Relaxed crystal structures

Ir2Zn3 (R-3m), relaxed in r2SCAN:
{"group": "R-3m", "cell": {"a": 2.776, "c": 31.32}, "sites": [["Zn", "3a", 0, 0, 0], ["Ir", "6c", 0, 0, 0.2671], ["Zn", "6c", 0, 0, 0.1326]]}

ReZn (R-3m), relaxed in r2SCAN:
{"group": "R-3m", "cell": {"a": 2.724, "c": 13.337}, "sites": [["Re", "3a", 0, 0, 0], ["Zn", "3b", 0, 0, 0.5]]}

ReZn (R-3m), relaxed in r2SCAN:
{"group": "R-3m", "cell": {"a": 2.76, "c": 26.439}, "sites": [["Re", "6c", 0, 0, 0.3725], ["Zn", "6c", 0, 0, 0.2091]]}

ReZn (R-3m), relaxed in r2SCAN:
{"group": "R-3m", "cell": {"a": 2.768, "c": 26.068}, "sites": [["Re", "6c", 0, 0, 0.2935], ["Zn", "6c", 0, 0, 0.1256]]}

OsZn (R-3m), relaxed in r2SCAN:
{"group": "R-3m", "cell": {"a": 2.735, "c": 25.949}, "sites": [["Os", "6c", 0, 0, 0.2935], ["Zn", "6c", 0, 0, 0.1248]]}

Ir5Zn6 (R-3m), relaxed in r2SCAN:
{"group": "R-3m", "cell": {"a": 2.781, "c": 68.429}, "sites": [["Ir", "3a", 0, 0, 0], ["Ir", "6c", 0, 0, 0.0604], ["Ir", "6c", 0, 0, 0.1208], ["Zn", "6c", 0, 0, 0.3031], ["Zn", "6c", 0, 0, 0.2427], ["Zn", "6c", 0, 0, 0.1823]]}

IrZn (R-3m), relaxed in r2SCAN:
{"group": "R-3m", "cell": {"a": 2.739, "c": 25.856}, "sites": [["Ir", "6c", 0, 0, 0.2911], ["Zn", "6c", 0, 0, 0.1244]]}
